Relaxed crystal structures

GdCu2O4 (C2/c), relaxed in r2SCAN:
{"group": "I2/a", "cell": {"a": 5.661, "b": 9.606, "c": 5.729, "beta": 91.75}, "sites": [["Gd", "4e", 0.25, 0.6246, 0], ["Cu", "4a", 0, 0, 0], ["Cu", "4d", 0.25, 0.25, 0.25], ["O", "8f", 0.9625, 0.1779, 0.1521], ["O", "8f", 0.3874, 0.4245, 0.7854]]}

GdCu3O6 (C2/m), relaxed in r2SCAN:
{"group": "C2/m", "cell": {"a": 6.083, "b": 8.075, "c": 6.122, "beta": 119.33}, "sites": [["Gd", "2d", 0, 0.5, 0.5], ["Cu", "2a", 0, 0, 0], ["Cu", "4g", 0, 0.3315, 0], ["O", "4i", 0.1619, 0.5, 0.2162], ["O", "8j", 0.186, 0.1651, 0.2135]]}

GdCu2O4Cl (P4/mmm), relaxed in r2SCAN:
{"group": "P4/mmm", "cell": {"a": 3.721, "c": 8.492}, "sites": [["Gd", "1c", 0.5, 0.5, 0], ["Cu", "2g", 0, 0, 0.2292], ["O", "4i", 0, 0.5, 0.1694], ["Cl", "1b", 0, 0, 0.5]]}

GdCu2MnO6 (C2/m), relaxed in r2SCAN:
{"group": "C2/m", "cell": {"a": 4.967, "b": 8.929, "c": 5.565, "beta": 104.78}, "sites": [["Gd", "2d", 0, 0.5, 0.5], ["Mn", "2a", 0, 0, 0], ["Cu", "4g", 0, 0.33, 0], ["O", "4i", 0.2427, 0.5, 0.2001], ["O", "8j", 0.2239, 0.1521, 0.1938]]}

GdCu2NiO6 (P-1), relaxed in r2SCAN:
{"group": "P-1", "cell": {"a": 4.076, "b": 6.507, "c": 5.996, "alpha": 58.04, "beta": 105.68, "gamma": 94.44}, "sites": [["Gd", "1a", 0, 0, 0], ["Ni", "1f", 0.5, 0, 0.5], ["Cu", "2i", 0.8289, 0.3391, 0.1732], ["O", "2i", 0.5741, 0.0961, 0.1675], ["O", "2i", 0.7843, 0.2109, 0.5164], ["O", "2i", 0.9027, 0.4192, 0.855]]}
